Relaxed surfaces of GeHg2Te4 (I-4)

Miller indices refer to the conventional cell with roughly a = 6.0 Å, c = 11.9 Å. A slab's termination, or an adsorbate's site, needn't be the most stable one. Unless it was free, the lattice is the bulk crystal's, which may come from another functional.

A (001) slab (6 Ge, 12 Hg and 24 Te atoms), relaxed in r2SCAN+rVV10 with the first 24 atoms held:
42
Lattice="6.1294 0 0 0 12.2588 0 0 0 32.4606" pbc="T T F"
Te 4.282 1.439 11.798
Te 1.848 4.691 11.798
Te 4.282 7.568 11.798
Te 1.848 10.82 11.798
Hg 0 3.065 13.197
Hg 0 9.194 13.197
Te 1.626 1.217 14.596
Te 4.503 4.912 14.596
Te 1.626 7.346 14.596
Te 4.503 11.042 14.596
Ge 0 0 16.23
Hg 3.065 3.065 16.23
Ge 0 6.129 16.23
Hg 3.065 9.194 16.23
Te 4.912 1.626 17.865
Te 1.217 4.503 17.865
Te 4.912 7.755 17.865
Te 1.217 10.633 17.865
Hg 3.065 0 19.264
Hg 3.065 6.129 19.264
Te 1.439 1.848 20.663
Te 4.691 4.282 20.663
Te 1.439 7.977 20.663
Te 4.691 10.411 20.663
Hg 3.065 0 8.295
Te 1.308 1.995 8.526
Te 4.596 4.369 8.475
Te 1.532 7.889 8.476
Te 4.82 10.263 8.525
Hg 6.128 6.129 10.061
Hg 0 -0.001 10.241
Ge 3.122 3.157 10.15
Ge 3.006 9.101 10.15
Hg 5.956 0.192 22.266
Hg 0.176 5.936 22.267
Ge 3.065 9.194 22.283
Ge 3.065 3.064 22.367
Te 4.155 7.403 23.905
Te 1.976 10.983 23.907
Te 4.331 1.558 24.021
Te 1.797 4.567 24.022
Hg 0.001 9.193 24.126

A (100) slab (4 Ge, 8 Hg and 16 Te atoms), relaxed in r2SCAN+rVV10:
28
Lattice="6.1294 0 0 0 12.1337 0 0 0 27.1495" pbc="T T F"
Te 3.873 10.035 7.213
Te 2.056 7.953 7.426
Ge 3.573 6.014 8.836
Hg 6.059 8.891 9.031
Hg 3.397 11.599 9.459
Te 1.47 4.721 9.983
Te 4.885 1.614 10.319
Te 4.242 7.729 10.754
Te 1.387 10.46 10.963
Hg 3.003 3.276 11.837
Hg 0.154 6.178 11.99
Ge 6.072 0.138 12.134
Te 4.479 10.616 13.384
Te 1.242 1.833 13.587
Te 1.823 7.9 13.563
Te 4.715 4.549 13.766
Ge 3.122 6.205 15.016
Hg 2.911 0.111 15.159
Hg 0.061 9.343 15.313
Te 1.678 4.393 16.187
Te 4.952 1.662 16.395
Te 4.309 7.681 16.83
Te 1.595 10.787 17.167
Hg 5.797 5.532 17.691
Hg 3.135 2.824 18.119
Ge 5.621 12.081 18.314
Te 1.008 1.886 19.723
Te 5.321 3.968 19.936

A (001) slab (3 Ge, 6 Hg and 12 Te atoms), relaxed in r2SCAN+rVV10 with the first 10 atoms held:
21
Lattice="6.1294 0 0 0 6.1294 0 0 0 31.0615" pbc="T T F"
Te 1.439 1.848 11.798
Te 4.691 4.282 11.798
Hg 3.065 0 13.197
Te 4.912 1.626 14.596
Te 1.217 4.503 14.596
Ge 0 0 16.23
Hg 3.065 3.065 16.23
Te 1.626 1.217 17.865
Te 4.503 4.912 17.865
Hg 0 3.065 19.264
Hg 0 3.065 8.28
Te 4.214 1.169 8.431
Te 1.915 4.961 8.431
Ge 3.065 3.065 10.083
Hg 0 0 10.287
Te 4.205 1.452 20.636
Te 1.925 4.677 20.636
Hg 0 0 22.039
Ge 3.065 3.065 22.435
Te 0.902 2.042 23.958
Te 5.228 4.087 23.958

A (101) slab (3 Ge, 6 Hg and 12 Te atoms), relaxed in r2SCAN+rVV10 with the first 9 atoms held:
21
Lattice="6.1294 0 0 -3.0647 6.797 0 0 0 30.1257" pbc="T T F"
Te -1.848 4.759 12.054
Hg 0 2.651 12.601
Te 4.691 0.36 13.513
Te 1.848 3.462 14.622
Ge 3.065 1.27 15.336
Te -1.626 6.059 15.686
Hg 0 3.977 16.704
Te 4.282 1.995 17.525
Hg 3.065 6.685 18.072
Te 4.05 3.106 7.676
Hg -0.066 4.719 8.202
Te 1.865 6.294 9.138
Ge 3.004 4.001 9.901
Te 1.297 2.019 10.148
Hg 2.998 0.096 11.336
Te 1.628 4.378 18.917
Te 1.892 0.663 20.05
Ge -0.025 5.208 20.8
Te 4.386 3.373 21.25
Hg -0.422 0.982 21.59
Te 1.372 5.726 22.871

A (102) slab (5 Ge, 10 Hg and 20 Te atoms), relaxed in r2SCAN+rVV10 with the first 20 atoms held:
35
Lattice="6.1294 0 0 0 17.2483 0 0 0 27.3451" pbc="T T F"
Hg 0 4.224 11.442
Ge 0 8.536 11.442
Hg 0 17.16 11.442
Te 4.912 10.841 11.46
Te 4.282 2.084 11.591
Te 4.691 14.697 11.58
Te 1.439 12.967 13.292
Te 1.848 0.039 13.616
Hg 3.065 6.358 13.598
Hg 3.065 10.67 13.598
Ge 3.065 14.982 13.598
Te 1.626 3.895 13.736
Te 1.217 8.53 13.747
Te 4.503 2.165 15.448
Ge 0 4.179 15.754
Te 4.912 6.485 15.771
Hg 0 12.804 15.754
Hg 0 17.116 15.754
Te 4.691 10.341 15.892
Te 4.282 14.976 15.903
Te 4.039 1.841 6.91
Hg 0.016 3.037 7.911
Te 1.406 0.008 9.05
Te 0.987 8.383 9.029
Ge 3.029 1.943 9.302
Te 1.892 4.369 9.267
Hg 3.034 9.701 9.98
Te 4.453 6.557 11.132
Hg 2.681 6.15 17.365
Te 1.312 8.61 17.627
Ge 3.005 10.486 17.845
Te 1.216 3.955 17.984
Te 1.865 12.91 17.963
Hg 6.109 11.602 19.33
Te 4.044 10.231 20.202
